Orthorhombic Lu2Sc2S3O4 from first principles

This crystal was built from Y4S3O4 (Amm2; itself a constructed crystal) by replacing Y by Lu, then replacing 50% of the Lu by Sc in an ordered pattern.

Our DFT code relaxed the cell in HSE06, with our DFT code's soft PAW datasets, plane waves to 420 eV, Gaussian smearing of 0.02 eV, and energies, forces and stresses corrected to twice the k-points along each axis by r2SCAN's change. A copy was also relaxed with r2SCAN (our DFT code) and the machine-learned potential MACE-MPA-0+D3(BJ).

Computing times, on virtual CPUs of a shared AMD EPYC server
Method | k-points | One run
HSE06 (our DFT code) | 2×4×4 | 96 s on 1 CPU
r2SCAN (our DFT code) | 3×7×7 | 70 s on 1 CPU
mBJ (VASP) | 3×7×7 | not given
mTASK (VASP) | 3×7×7 | not given
B1WC (VASP) | 2×4×4 | not given
MACE-MPA-0+D3(BJ) | n/a | under 1 s on 1 CPU
One run is the wall time to compute the 11-atom cell from scratch, at fixed geometry with those k-points, plus any analysis of its bands, orbitals and charges, which differs between methods. Semilocal runs correct the energies, forces and stresses of HSE06 (our DFT code) for a coarse k-mesh, and a single run's time leaves them out.

The formation energy's elemental references include the S8 molecule. The HSE06 k-mesh is coarse, which can put its gap about 0.05 eV off.

The crystal is orthorhombic, Amm2 (No. 38), with a = 7.953 Å, b = 3.593 Å, c = 11.559 Å. Its sites are O 2a (0, 0, 0.5902), 2b (1/2, 0, 0.6154), 4c (0.246, 0, 0.0779); S 2a (0, 0, 0.3229), 4c (0.368, 0, 0.3534); Sc 2a (0, 0, 0.0057), 2b (1/2, 0, 0.0210); Lu 4c (0.237, 0, 0.6866). Lu has 4 O at 2.19 to 2.25 and 4 S at 2.83 to 3.04 Å.

Property | Method and value
Band gap (eV) | HSE06 gives 2.96, r2SCAN gives 2.17
Formation energy (eV/atom) | HSE06 gives −2.942, r2SCAN gives −3.065, MACE-MPA-0+D3(BJ) gives −3.035
Volume per atom (Å³) | HSE06 gives 15.02, r2SCAN gives 14.97, MACE-MPA-0+D3(BJ) gives 14.75
Bulk modulus (GPa) | MACE-MPA-0+D3(BJ) gives 106
Harmonic-mean electron mass (m_e) | r2SCAN gives 0.356
Harmonic-mean hole mass (m_e) | r2SCAN gives 0.76

In HSE06 the gap is direct.

At 0 K, HSE06 finds no imaginary vibration at the zone centre.